Relaxed surfaces of Ca5Li2C6O20H4 (Pc)

Miller indices refer to the conventional cell with roughly a = 26.5 Å, b = 4.9 Å, c = 6.2 Å, beta = 93.7°. A slab's termination, or an adsorbate's site, needn't be the most stable one. Unless it was free, the lattice is the bulk crystal's, which may come from another functional.

A (100) slab (12 C, 10 Ca, 8 H, 4 Li and 40 O atoms), relaxed in r2SCAN+rVV10 with the first 42 atoms held:
74
Lattice="4.9471 0 0 0 6.2089 0 0 0 41.0844" pbc="T T F"
Ca 1.21 1.714 12.882
Ca 3.737 4.818 12.882
O 3.085 2.763 13.837
O 1.862 5.867 13.837
O 0.051 2.297 14.843
C 3.719 2.29 14.839
C 1.228 5.394 14.839
O 4.896 5.401 14.843
O 3.083 1.807 15.837
O 1.865 4.911 15.837
Ca 1.235 2.873 16.784
Ca 3.712 5.978 16.784
O 0.611 0.836 17.744
O 4.336 3.94 17.744
C 1.252 0.349 18.736
O 2.529 0.346 18.733
O 2.418 3.451 18.733
C 3.695 3.454 18.736
O 4.33 2.969 19.735
O 0.617 6.073 19.735
Ca 3.711 0.927 20.676
Ca 1.236 4.031 20.676
O 1.866 1.996 21.635
O 3.081 5.101 21.635
C 1.229 1.506 22.628
O 4.898 1.498 22.626
O 0.049 4.602 22.626
C 3.718 4.61 22.628
O 1.866 1.022 23.625
O 3.081 4.127 23.625
Ca 3.722 2.09 24.567
Ca 1.225 5.194 24.567
O 4.306 0.037 25.524
O 0.641 3.141 25.524
C 1.286 2.67 26.522
O 2.564 2.684 26.522
O 2.383 5.788 26.522
C 3.661 5.774 26.522
O 0.658 2.189 27.526
O 4.289 5.293 27.526
Ca 1.204 0.101 28.489
Ca 3.743 3.205 28.489
H 2.487 3.098 7.65
H 2.46 6.202 7.65
O 2.207 0.803 8.111
O 2.74 3.908 8.111
H 3.007 1.062 8.633
H 1.94 4.167 8.633
Li 1.001 0.463 9.69
Li 3.946 3.567 9.69
O 4.207 1.502 9.802
O 0.74 4.606 9.802
C 3.645 1.049 10.876
C 1.302 4.153 10.876
O 2.373 1.022 10.994
O 2.574 4.127 10.994
O 4.394 0.598 11.83
O 0.553 3.702 11.83
O 2.924 1.27 29.558
O 2.023 4.375 29.558
O 0.043 0.958 30.315
O 4.904 4.062 30.315
C 3.727 0.838 30.476
C 1.22 3.942 30.476
O 3.225 0.325 31.55
O 1.722 3.43 31.55
Li 1.474 1.377 31.618
Li 3.473 4.481 31.618
H 4.483 0.615 32.688
H 0.464 3.719 32.688
O 0.345 0.874 33.196
O 4.602 3.978 33.196
H 0.545 0.085 33.711
H 4.402 3.19 33.711

A (100) slab (24 C, 20 Ca, 16 H, 8 Li and 80 O atoms), relaxed in r2SCAN+rVV10 with the first 78 atoms held:
148
Lattice="4.9471 0 0 0 6.2089 0 0 0 67.3015" pbc="T T F"
O 4.33 2.969 19.735
O 0.617 6.073 19.735
Ca 3.711 0.927 20.676
Ca 1.236 4.031 20.676
O 1.866 1.996 21.635
O 3.081 5.101 21.635
C 1.229 1.506 22.628
O 4.898 1.498 22.626
O 0.049 4.602 22.626
C 3.718 4.61 22.628
O 1.866 1.022 23.625
O 3.081 4.127 23.625
Ca 3.722 2.09 24.567
Ca 1.225 5.194 24.567
O 4.306 0.037 25.524
O 0.641 3.141 25.524
C 1.286 2.67 26.522
O 2.564 2.684 26.522
O 2.383 5.788 26.522
C 3.661 5.774 26.522
O 0.658 2.189 27.526
O 4.289 5.293 27.526
Ca 1.204 0.101 28.489
Ca 3.743 3.205 28.489
O 2.836 1.343 29.637
O 2.111 4.448 29.637
O 4.94 1.046 30.233
O 0.007 4.151 30.233
C 3.703 0.902 30.486
C 1.244 4.007 30.486
Li 1.481 1.425 31.464
Li 3.466 4.53 31.464
O 3.281 0.367 31.567
O 1.666 3.471 31.567
H 4.692 0.472 32.658
H 0.255 3.577 32.658
O 0.579 0.775 33.067
O 4.368 3.879 33.067
H 0.935 0.027 33.574
H 4.012 3.131 33.574
H 2.721 1.31 33.727
H 2.226 4.414 33.727
O 2.938 1.942 34.416
O 2.009 5.046 34.416
H 2.087 2.154 34.871
H 2.86 5.259 34.871
Li 4.038 1.376 35.956
O 0.818 2.43 36.026
Li 0.91 4.48 35.956
O 4.129 5.535 36.026
C 1.343 1.959 37.098
C 3.604 5.063 37.098
O 2.603 1.89 37.241
O 2.344 4.995 37.241
O 0.565 1.525 38.03
O 4.382 4.629 38.03
Ca 3.737 2.641 39.099
Ca 1.21 5.745 39.099
O 3.085 0.586 40.054
O 1.862 3.69 40.054
O 0.051 0.12 41.06
C 3.719 0.113 41.056
C 1.228 3.217 41.056
O 4.896 3.224 41.06
O 1.865 2.734 42.054
O 3.083 5.839 42.054
Ca 1.235 0.696 43.001
Ca 3.712 3.801 43.001
O 4.336 1.763 43.961
O 0.611 4.868 43.961
O 2.418 1.274 44.95
C 3.695 1.276 44.954
C 1.252 4.381 44.954
O 2.529 4.378 44.95
O 4.33 0.792 45.952
O 0.617 3.896 45.952
Ca 1.236 1.854 46.893
Ca 3.711 4.958 46.893
H 2.483 3.099 7.639
H 2.464 6.203 7.639
O 2.219 0.808 8.097
O 2.729 3.913 8.097
H 3.02 1.063 8.618
H 1.927 4.167 8.618
Li 1.009 0.475 9.678
Li 3.938 3.579 9.678
O 4.218 1.515 9.788
O 0.729 4.619 9.788
C 3.657 1.06 10.861
C 1.29 4.164 10.861
O 2.385 1.03 10.98
O 2.562 4.134 10.98
O 4.407 0.611 11.815
O 0.54 3.715 11.815
Ca 1.226 1.732 12.865
Ca 3.721 4.836 12.865
O 3.098 2.777 13.808
O 1.849 5.881 13.808
O 0.069 2.302 14.829
C 3.73 2.298 14.82
C 1.217 5.402 14.82
O 4.878 5.406 14.829
O 3.083 1.812 15.819
O 1.864 4.916 15.819
Ca 1.239 2.878 16.777
Ca 3.708 5.983 16.777
O 0.608 0.841 17.731
O 4.339 3.945 17.731
C 1.253 0.353 18.73
O 2.538 0.354 18.725
O 2.409 3.459 18.725
C 3.694 3.457 18.73
O 3.086 2.918 47.843
O 1.861 6.023 47.843
O 0.063 2.42 48.845
C 3.725 2.424 48.843
C 1.222 5.528 48.843
O 4.884 5.524 48.845
O 3.081 1.933 49.842
O 1.866 5.037 49.842
Ca 1.233 2.999 50.794
Ca 3.714 6.104 50.794
O 0.62 0.954 51.748
O 4.327 4.058 51.748
C 1.268 0.474 52.75
O 2.554 0.483 52.745
O 2.394 3.588 52.745
C 3.679 3.579 52.75
O 4.311 3.094 53.759
O 0.636 6.199 53.759
Ca 3.716 1.026 54.712
Ca 1.231 4.13 54.712
O 1.978 2.169 55.776
O 2.969 5.274 55.776
O 4.876 1.818 56.565
O 0.071 4.923 56.565
C 1.196 1.728 56.708
C 3.751 4.833 56.708
O 1.723 1.232 57.778
O 3.224 4.336 57.778
Li 3.466 2.274 57.868
Li 1.481 5.378 57.868
H 0.471 1.536 58.924
H 4.476 4.641 58.924
O 4.616 1.794 59.444
O 0.331 4.899 59.444
H 4.426 1.003 59.959
H 0.521 4.107 59.959
